Relaxed structures: AtIBr2

Hydrostatic pressure was applied to AtIBr2. The atoms and the lattice relaxed at each pressure.

AtIBr2 (Cmc21), relaxed in rVV10 (our DFT code):
{"group": "Cmc2_1", "cell": {"a": 7.421, "b": 9.379, "c": 9.029}, "sites": [["At", "4a", 0, 0.1957, 0.9784], ["Br", "4a", 0, 0.1432, 0.6684], ["Br", "4a", 0, 0.493, 0.9023], ["I", "4a", 0, 0.2176, 0.3159]]}

AtIBr2 (Cmc21), relaxed in HSE06+D3(BJ) (our DFT code) (doubtful: this method may have relaxed the cell to another structure than the given one):
{"group": "Cmc2_1", "cell": {"a": 7.32, "b": 9.02, "c": 9.376}, "sites": [["At", "4a", 0, 0.2016, 0.9797], ["Br", "4a", 0, 0.1457, 0.6982], ["Br", "4a", 0, 0.4603, 0.3859], ["I", "4a", 0, 0.1935, 0.3011]]}

AtIBr2 (Cmc21), at 2 GPa, relaxed in rVV10 (our DFT code):
{"group": "Cmc2_1", "cell": {"a": 6.96, "b": 9.101, "c": 8.864}, "sites": [["At", "4a", 0, 0.1737, 0.9858], ["Br", "4a", 0, 0.1486, 0.6527], ["Br", "4a", 0, 0.4673, 0.9086], ["I", "4a", 0, 0.2185, 0.3178]]}

AtIBr2 (Cmc21), at 2 GPa, relaxed in r2SCAN+D3(BJ) (VASP):
{"group": "Cmc2_1", "cell": {"a": 6.997, "b": 8.991, "c": 8.744}, "sites": [["At", "4a", 0, 0.1748, 0.9836], ["Br", "4a", 0, 0.15, 0.6566], ["Br", "4a", 0, 0.466, 0.9105], ["I", "4a", 0, 0.2206, 0.3142]]}

AtIBr2 (Cmc21), at 4 GPa, relaxed in rVV10 (our DFT code):
{"group": "Cmc2_1", "cell": {"a": 6.717, "b": 8.892, "c": 8.816}, "sites": [["At", "4a", 0, 0.1623, 0.9876], ["Br", "4a", 0, 0.1558, 0.6489], ["Br", "4a", 0, 0.4606, 0.9132], ["I", "4a", 0, 0.2162, 0.3152]]}

AtIBr2 (Cmc21), at 4 GPa, relaxed in r2SCAN+D3(BJ) (VASP):
{"group": "Cmc2_1", "cell": {"a": 6.768, "b": 8.509, "c": 8.829}, "sites": [["At", "4a", 0, 0.123, 0.9857], ["Br", "4a", 0, 0.1797, 0.6401], ["Br", "4a", 0, 0.4328, 0.9414], ["I", "4a", 0, 0.2113, 0.2977]]}

AtIBr2 (Cmc21), at 4 GPa, relaxed in HSE06+D3(BJ) (our DFT code) (doubtful: this method may have relaxed the cell to another structure than the given one):
{"group": "Cmc2_1", "cell": {"a": 6.616, "b": 8.394, "c": 8.771}, "sites": [["At", "4a", 0, 0.1247, 0.9888], ["Br", "4a", 0, 0.1793, 0.6388], ["Br", "4a", 0, 0.4344, 0.9404], ["I", "4a", 0, 0.2096, 0.297]]}
